Relaxed surfaces of GaScO3 (C2/m)

Miller indices refer to the conventional cell with roughly a = 12.7 Å, b = 3.2 Å, c = 5.9 Å, beta = 102.5°. A slab's termination, or an adsorbate's site, needn't be the most stable one. Unless it was free, the lattice is the bulk crystal's, which may come from another functional.

A (100) slab (6 Ga, 18 O and 6 Sc atoms), relaxed in r2SCAN+rVV10:
30
Lattice="3.161 0 0 0 5.9345 0 0 0 31.6409" pbc="T T F"
O 0 0.408 7.539
O 0 3.083 7.566
Sc 1.58 1.741 7.79
Ga 0 4.719 8.405
O 1.58 4.733 9.426
O 1.58 1.715 9.808
Ga 0 1.756 10.787
Sc 1.58 4.659 11.505
O 0 3.373 11.614
O 0 0.186 11.746
O 1.58 4.893 13.677
O 1.58 1.714 13.836
Sc 0 0.42 13.903
Ga 1.58 3.336 14.677
O 0 3.384 15.661
O 0 0.314 15.98
Ga 1.58 0.361 16.963
Sc 0 3.278 17.737
O 1.58 1.983 17.805
O 1.58 4.739 17.964
O 0 3.512 19.895
O 0 0.325 20.027
Sc 1.58 4.973 20.136
Ga 0 1.942 20.854
O 1.58 1.983 21.833
O 1.58 4.899 22.215
Ga 0 4.913 23.235
Sc 1.58 1.957 23.85
O 0 0.615 24.075
O 0 3.29 24.102

A (100) slab (8 Ga, 24 O and 8 Sc atoms), relaxed in r2SCAN+rVV10 with the first 12 atoms held:
40
Lattice="3.161 0 0 0 5.9345 0 0 0 37.8695" pbc="T T F"
O 0 3.388 15.679
O 0 0.31 15.962
Ga 1.58 0.357 16.94
O 1.58 1.974 17.795
Sc 0 3.264 17.76
O 1.58 4.745 17.962
O 0 3.526 19.907
O 0 0.362 20.074
Sc 1.58 5.007 20.109
Ga 0 1.979 20.929
O 1.58 2.026 21.908
O 1.58 4.883 22.19
O 0 0.405 7.534
O 0 3.081 7.56
Sc 1.58 1.738 7.782
Ga 0 4.716 8.403
O 1.58 4.73 9.423
O 1.58 1.711 9.799
Ga 0 1.751 10.776
Sc 1.58 4.652 11.504
O 0 3.368 11.605
O 0 0.184 11.74
O 1.58 4.893 13.677
O 1.58 1.723 13.84
Sc 0 0.427 13.89
Ga 1.58 3.343 14.693
Ga 0 4.928 23.176
O 0 0.613 24.029
Sc 1.58 1.909 23.98
O 0 3.377 24.193
O 1.58 2.152 26.13
O 1.58 4.903 26.264
Sc 0 3.618 26.366
Ga 1.58 0.584 27.093
O 0 0.625 28.07
O 0 3.54 28.447
Ga 1.58 3.554 29.467
Sc 0 0.597 30.087
O 1.58 1.931 30.336
O 1.58 5.19 30.309
